Relaxed surfaces of AlIr2O6 (P321)

Miller indices refer to the conventional cell with roughly a = 8.6 Å, c = 4.3 Å. A slab's termination, or an adsorbate's site, needn't be the most stable one. Unless it was free, the lattice is the bulk crystal's, which may come from another functional.

A (11-21) slab with H added as an adsorbate (Al9HIr18O54), relaxed in RPBE with the first 41 atoms held:
82
Lattice="9.6468 0 0 -1.8778 9.4623 0 0 0 23.405" pbc="T T F"
O -0.204 5.14 6.001
O 5.491 8.232 6.061
O 8.595 1.051 6.324
O 0.858 7.538 6.27
O 4.828 4.374 6.497
Al 6.898 0.417 6.742
O 3.056 9.235 6.742
O 1.109 2.648 6.823
Al -0.745 6.729 6.8
O 7.066 5.903 6.938
O 6.029 2.042 7.043
Ir 0.581 0.874 7.247
Ir 6.558 4.004 7.18
Ir 2.503 7.308 7.162
O 7.952 8.253 7.307
O 2.234 5.277 7.372
Ir 0.475 4.305 7.595
Ir 4.192 1.327 7.68
Ir 6.105 7.468 7.708
O 8.363 3.464 7.948
O 4.296 6.641 7.853
O 2.408 0.45 8.065
Al 3.901 4.779 8.078
O -0.291 6.016 8.414
O 5.267 9.212 8.413
O 3.429 2.98 8.492
O 5.638 4.328 8.874
O 1.906 7.618 8.971
O -0.187 1.165 9.068
O 4.609 0.593 9.446
O 0.834 3.541 9.466
O 6.704 6.846 9.581
Al 8.738 2.809 9.709
Al 1.081 9.15 9.75
O 6.984 2.093 9.931
O 3.147 5.054 9.905
O -0.582 8.27 10.058
Ir 6.443 0.154 10.203
Ir -1.103 6.349 10.203
Ir 2.601 3.168 10.313
O 7.993 4.439 10.361
O 2.157 1.21 10.549
O 4.199 7.677 10.501
Ir 6.149 3.729 10.703
Ir 2.444 6.721 10.713
Ir 0.354 0.402 10.821
O 6.301 9.022 11.016
O 0.671 5.884 11.091
O 4.381 2.853 11.194
Al 5.875 7.22 11.235
O 1.666 8.427 11.418
O 9.167 2.123 11.453
O 5.405 5.408 11.489
O 7.615 6.758 11.91
O 5.778 0.64 12.002
O 1.737 3.61 12.085
O 6.576 3.084 12.52
O 2.791 5.964 12.549
O -0.947 9.252 12.609
Al 4.939 2.171 12.913
Al 1.015 5.29 12.91
O 5.098 7.47 12.933
O 3.255 1.256 13.18
Ir 8.41 2.558 13.206
O -0.762 4.528 13.207
Ir 4.593 5.55 13.291
Ir 0.919 8.781 13.255
O 0.267 6.884 13.571
Ir 4.322 9.183 13.709
O 8.055 0.616 13.763
Ir 2.223 2.863 13.834
O 4.077 3.645 13.76
Ir 7.924 6.236 13.775
O 2.669 8.363 14.04
O 0.451 1.968 14.147
Al 0.129 0.058 14.21
O 6.257 5.391 14.19
O 5.607 1.367 14.441
O 1.563 4.487 14.516
O 7.477 7.812 14.737
O -0.018 9.332 15.055
H 0.027 8.558 15.643

A (11-21) slab with CO added as an adsorbate (Al9CIr18O55), relaxed in RPBE with the first 40 atoms held:
83
Lattice="9.6468 0 0 -1.8778 9.4623 0 0 0 23.405" pbc="T T F"
O -0.005 9.244 5.96
O 7.483 7.778 6.184
O 1.582 4.474 6.377
O 5.599 1.34 6.455
Al 0.168 0.05 6.659
O 0.435 1.976 6.737
O 6.262 5.352 6.674
O 2.656 8.329 6.848
Ir 2.221 2.834 7.038
O 8.059 0.588 7.109
Ir 7.927 6.211 7.114
O 4.08 3.603 7.154
Ir 4.316 9.15 7.165
O 0.267 6.861 7.394
Ir 4.591 5.526 7.575
Ir 0.889 8.774 7.594
O 3.251 1.225 7.729
Ir 8.402 2.536 7.685
O -0.755 4.513 7.703
O 5.104 7.439 7.94
Al 4.932 2.122 8.002
Al 1.035 5.265 8.01
O -0.984 9.244 8.301
O 6.562 3.034 8.389
O 2.793 5.958 8.356
O 1.777 3.557 8.776
O 5.747 0.548 8.874
O 7.602 6.719 8.971
O 5.41 5.368 9.34
O 9.117 2.126 9.457
O 1.649 8.421 9.486
Al 5.891 7.175 9.645
O 4.383 2.813 9.769
O 0.694 5.866 9.886
O 6.308 9.002 9.924
Ir 0.333 0.406 10.073
Ir 6.139 3.717 10.196
Ir 2.451 6.745 10.196
O 2.133 1.206 10.349
O 4.213 7.671 10.371
O 8.003 4.428 10.502
Ir 2.606 3.158 10.593
Ir 6.426 0.138 10.682
Ir -1.084 6.349 10.674
O -0.575 8.292 10.873
O 6.975 2.097 10.989
O 3.12 5.053 11.04
Al 8.717 2.828 11.203
Al 1.096 9.201 11.164
O 6.71 6.827 11.342
O 4.598 0.583 11.517
O 0.828 3.501 11.476
O 9.396 1.122 11.823
O 1.88 7.587 11.909
O 5.554 4.284 11.994
O 3.356 2.985 12.431
O -0.299 6.006 12.475
O 5.251 9.178 12.466
Al 3.848 4.758 12.83
O 2.34 0.451 12.875
O 8.332 3.455 12.947
O 4.277 6.608 13.034
Ir 6.084 7.435 13.186
Ir 0.44 4.297 13.32
Ir 4.084 1.344 13.395
O 2.192 5.269 13.557
O 7.92 8.23 13.594
Ir 0.505 0.854 13.656
Ir 6.519 3.988 13.689
Ir 2.485 7.284 13.711
O 6.024 2.027 13.847
O 7.041 5.87 13.928
Al 6.833 0.37 14.136
O 1.016 2.623 14.102
Al -0.751 6.731 14.087
O 3.099 9.166 14.168
O 4.8 4.37 14.394
O 8.525 1.003 14.58
O 0.84 7.549 14.606
O 5.486 8.193 14.827
O -0.243 5.15 14.905
C 3.577 1.901 15.113
O 3.346 2.126 16.22

A (11-21) slab with CO added as an adsorbate (Al9CIr18O55), relaxed in RPBE with the first 41 atoms held:
83
Lattice="9.6468 0 0 -1.8778 9.4623 0 0 0 23.405" pbc="T T F"
O -0.204 5.14 6.001
O 5.491 8.232 6.061
O 8.595 1.051 6.324
O 0.858 7.538 6.27
O 4.828 4.374 6.497
Al 6.898 0.417 6.742
O 3.056 9.235 6.742
O 1.109 2.648 6.823
Al -0.745 6.729 6.8
O 7.066 5.903 6.938
O 6.029 2.042 7.043
Ir 0.581 0.874 7.247
Ir 6.558 4.004 7.18
Ir 2.503 7.308 7.162
O 7.952 8.253 7.307
O 2.234 5.277 7.372
Ir 0.475 4.305 7.595
Ir 4.192 1.327 7.68
Ir 6.105 7.468 7.708
O 8.363 3.464 7.948
O 4.296 6.641 7.853
O 2.408 0.45 8.065
Al 3.901 4.779 8.078
O -0.291 6.016 8.414
O 5.267 9.212 8.413
O 3.429 2.98 8.492
O 5.638 4.328 8.874
O 1.906 7.618 8.971
O -0.187 1.165 9.068
O 4.609 0.593 9.446
O 0.834 3.541 9.466
O 6.704 6.846 9.581
Al 8.738 2.809 9.709
Al 1.081 9.15 9.75
O 6.984 2.093 9.931
O 3.147 5.054 9.905
O -0.582 8.27 10.058
Ir 6.443 0.154 10.203
Ir -1.103 6.349 10.203
Ir 2.601 3.168 10.313
O 7.993 4.439 10.361
O 2.144 1.215 10.537
O 4.202 7.676 10.497
Ir 6.153 3.719 10.705
Ir 2.445 6.729 10.707
Ir 0.343 0.421 10.807
O 6.305 9.022 10.996
O 0.676 5.883 11.069
O 4.382 2.844 11.186
Al 5.873 7.217 11.228
O 1.653 8.429 11.416
O 9.138 2.145 11.458
O 5.406 5.402 11.479
O 7.607 6.755 11.903
O 5.788 0.641 12.005
O 1.754 3.61 12.073
O 6.535 3.091 12.528
O 2.789 5.963 12.538
O -0.972 9.263 12.586
Al 4.926 2.167 12.909
Al 0.999 5.3 12.887
O 5.101 7.465 12.924
O -0.78 4.603 13.116
O 3.253 1.253 13.151
Ir 4.59 5.551 13.284
Ir 0.894 8.804 13.301
Ir 8.354 2.604 13.381
O 0.27 6.905 13.52
O 4.056 3.652 13.749
Ir 4.315 9.172 13.701
O 8.059 0.569 13.802
Ir 2.209 2.863 13.81
Ir 7.924 6.27 13.77
O 2.664 8.339 13.999
Al 0.177 0.073 14.227
O 0.477 1.957 14.172
O 6.26 5.407 14.186
O 5.563 1.341 14.438
O 1.522 4.48 14.49
O 7.497 7.809 14.734
O 0.011 9.259 14.932
C 7.745 2.973 15.105
O 7.487 3.168 16.211

A (11-21) slab with CO added as an adsorbate (Al9CIr18O55), relaxed in RPBE with the first 40 atoms held:
83
Lattice="9.6468 0 0 -1.8778 9.4623 0 0 0 23.405" pbc="T T F"
O -0.005 9.244 5.96
O 7.483 7.778 6.184
O 1.582 4.474 6.377
O 5.599 1.34 6.455
Al 0.168 0.05 6.659
O 0.435 1.976 6.737
O 6.262 5.352 6.674
O 2.656 8.329 6.848
Ir 2.221 2.834 7.038
O 8.059 0.588 7.109
Ir 7.927 6.211 7.114
O 4.08 3.603 7.154
Ir 4.316 9.15 7.165
O 0.267 6.861 7.394
Ir 4.591 5.526 7.575
Ir 0.889 8.774 7.594
O 3.251 1.225 7.729
Ir 8.402 2.536 7.685
O -0.755 4.513 7.703
O 5.104 7.439 7.94
Al 4.932 2.122 8.002
Al 1.035 5.265 8.01
O -0.984 9.244 8.301
O 6.562 3.034 8.389
O 2.793 5.958 8.356
O 1.777 3.557 8.776
O 5.747 0.548 8.874
O 7.602 6.719 8.971
O 5.41 5.368 9.34
O 9.117 2.126 9.457
O 1.649 8.421 9.486
Al 5.891 7.175 9.645
O 4.383 2.813 9.769
O 0.694 5.866 9.886
O 6.308 9.002 9.924
Ir 0.333 0.406 10.073
Ir 6.139 3.717 10.196
Ir 2.451 6.745 10.196
O 2.133 1.206 10.349
O 4.213 7.671 10.371
O 8.005 4.413 10.526
Ir 2.601 3.166 10.593
Ir 6.438 0.145 10.678
Ir -1.079 6.327 10.686
O -0.595 8.277 10.878
O 6.972 2.097 11.004
O 3.122 5.063 11.05
Al 1.053 9.156 11.123
Al 8.719 2.805 11.231
O 6.703 6.807 11.349
O 4.596 0.568 11.44
O 0.83 3.48 11.493
O 9.375 1.085 11.844
O 1.885 7.598 11.905
O 5.57 4.316 11.997
O 3.401 2.98 12.409
O -0.28 5.972 12.492
O 5.264 9.191 12.485
O 2.435 0.398 12.822
Al 3.875 4.786 12.832
O 8.347 3.415 12.992
O 4.297 6.65 13.099
Ir 6.148 7.465 13.143
Ir 4.171 1.346 13.196
Ir 0.46 4.26 13.344
Ir 0.68 0.809 13.614
O 2.22 5.253 13.573
O 7.979 8.247 13.594
Ir 6.535 4.033 13.707
Ir 2.481 7.274 13.721
O 5.99 2.075 13.82
O 7.074 5.906 13.975
Al 6.688 0.426 14.063
O 1.087 2.601 14.1
Al -0.739 6.69 14.11
O 3.043 9.224 14.157
O 4.81 4.385 14.402
O 0.835 7.537 14.602
O 8.444 0.857 14.793
O -0.233 5.105 14.922
O 5.53 8.384 15.069
C 6.583 9.151 15.546
O 7.332 8.877 16.443

A (11-21) slab with Cl added as an adsorbate (Al9ClIr18O54), relaxed in RPBE with the first 53 atoms held:
82
Lattice="9.6468 0 0 -1.8778 9.4623 0 0 0 23.405" pbc="T T F"
O -0.204 5.14 6.001
O 5.491 8.232 6.061
O 8.595 1.051 6.324
O 0.858 7.538 6.27
O 4.828 4.374 6.497
Al 6.898 0.417 6.742
O 3.056 9.235 6.742
O 1.109 2.648 6.823
Al -0.745 6.729 6.8
O 7.066 5.903 6.938
O 6.029 2.042 7.043
Ir 0.581 0.874 7.247
Ir 6.558 4.004 7.18
Ir 2.503 7.308 7.162
O 7.952 8.253 7.307
O 2.234 5.277 7.372
Ir 0.475 4.305 7.595
Ir 4.192 1.327 7.68
Ir 6.105 7.468 7.708
O 8.363 3.464 7.948
O 4.296 6.641 7.853
O 2.408 0.45 8.065
Al 3.901 4.779 8.078
O -0.291 6.016 8.414
O 5.266 9.212 8.413
O 3.429 2.98 8.492
O 5.638 4.328 8.874
O 1.906 7.618 8.971
O -0.187 1.165 9.068
O 4.609 0.593 9.446
O 0.834 3.541 9.466
O 6.704 6.846 9.581
Al 8.738 2.809 9.709
Al 1.081 9.15 9.75
O 6.984 2.093 9.931
O 3.147 5.054 9.905
O -0.582 8.27 10.058
Ir 6.443 0.154 10.203
Ir -1.103 6.349 10.203
Ir 2.601 3.168 10.313
O 7.993 4.439 10.361
O 4.213 7.671 10.534
O 2.133 1.206 10.556
Ir 6.139 3.717 10.709
Ir 2.451 6.745 10.709
Ir 0.333 0.406 10.832
O 0.694 5.866 11.019
O 6.308 9.002 10.981
O 4.383 2.813 11.136
Al 5.891 7.175 11.26
O 9.117 2.126 11.448
O 1.649 8.421 11.419
O 5.41 5.368 11.565
O 7.616 6.74 11.915
O 5.782 0.579 12.034
O 1.737 3.605 12.078
O 6.571 3.054 12.521
O 2.798 5.979 12.548
O -0.986 9.258 12.6
Al 4.945 2.114 12.872
Al 1.035 5.29 12.884
O 5.11 7.465 12.979
O 3.254 1.247 13.153
Ir 8.409 2.558 13.21
O -0.746 4.526 13.195
Ir 4.594 5.554 13.325
Ir 0.897 8.799 13.298
O 0.275 6.877 13.501
O 4.087 3.618 13.711
O 8.077 0.621 13.789
Ir 2.229 2.868 13.826
Ir 7.938 6.228 13.782
Ir 4.329 9.165 13.83
O 2.63 8.329 14.021
O 0.453 2.005 14.14
Al 0.169 0.088 14.247
O 6.284 5.368 14.206
O 5.581 1.368 14.452
O 1.6 4.497 14.505
O 7.566 7.781 14.714
O 0.003 9.262 14.923
Cl 4.85 8.387 15.954

A (11-21) slab with Cl added as an adsorbate (Al9ClIr18O54), relaxed in RPBE with the first 52 atoms held:
82
Lattice="9.6468 0 0 -1.8778 9.4623 0 0 0 23.405" pbc="T T F"
O -0.004 9.244 5.96
O 7.483 7.778 6.184
O 1.582 4.474 6.377
O 5.599 1.34 6.455
Al 0.168 0.05 6.659
O 0.435 1.976 6.737
O 6.262 5.352 6.673
O 2.656 8.329 6.848
Ir 2.221 2.834 7.038
O 8.059 0.588 7.109
Ir 7.927 6.211 7.114
O 4.08 3.603 7.154
Ir 4.316 9.15 7.165
O 0.267 6.861 7.394
Ir 4.591 5.526 7.575
Ir 0.889 8.774 7.593
O 3.251 1.225 7.729
Ir 8.402 2.536 7.685
O -0.755 4.513 7.703
O 5.104 7.439 7.94
Al 4.932 2.122 8.002
Al 1.035 5.265 8.01
O -0.984 9.244 8.301
O 6.562 3.034 8.389
O 2.793 5.958 8.356
O 1.777 3.557 8.776
O 5.747 0.548 8.874
O 7.602 6.719 8.971
O 5.41 5.368 9.34
O 9.117 2.126 9.457
O 1.649 8.421 9.486
Al 5.891 7.175 9.645
O 4.383 2.813 9.769
O 0.694 5.866 9.886
O 6.308 9.002 9.924
Ir 0.333 0.406 10.073
Ir 6.139 3.717 10.196
Ir 2.451 6.745 10.196
O 2.133 1.206 10.349
O 4.213 7.671 10.371
O 7.993 4.439 10.544
Ir 2.601 3.168 10.592
Ir 6.443 0.154 10.702
Ir -1.103 6.349 10.702
O -0.582 8.27 10.847
O 6.984 2.093 10.974
O 3.147 5.054 11
Al 8.738 2.809 11.196
Al 1.081 9.15 11.155
O 6.704 6.846 11.324
O 0.834 3.541 11.439
O 4.609 0.593 11.459
O -0.196 1.166 11.847
O 1.879 7.594 11.906
O 5.565 4.298 11.999
O 3.401 2.97 12.42
O -0.303 6.013 12.488
O 5.25 9.204 12.483
Al 3.871 4.78 12.823
O 2.405 0.419 12.855
O 8.335 3.471 12.947
O 4.289 6.641 13.037
Ir 4.164 1.321 13.222
Ir 6.096 7.475 13.192
Ir 0.458 4.28 13.3
O 2.222 5.267 13.532
O 7.949 8.242 13.588
Ir 0.618 0.833 13.739
Ir 6.529 4 13.702
Ir 2.492 7.302 13.73
O 5.998 2.042 13.853
O 7.05 5.9 13.955
Al 6.887 0.432 14.145
O 1.144 2.677 14.061
Al -0.777 6.71 14.105
O 3.052 9.214 14.126
O 4.813 4.386 14.394
O 8.548 1.117 14.478
O 0.88 7.444 14.641
O 5.49 8.253 14.831
O -0.215 5.126 14.884
Cl 1.547 0.446 15.825
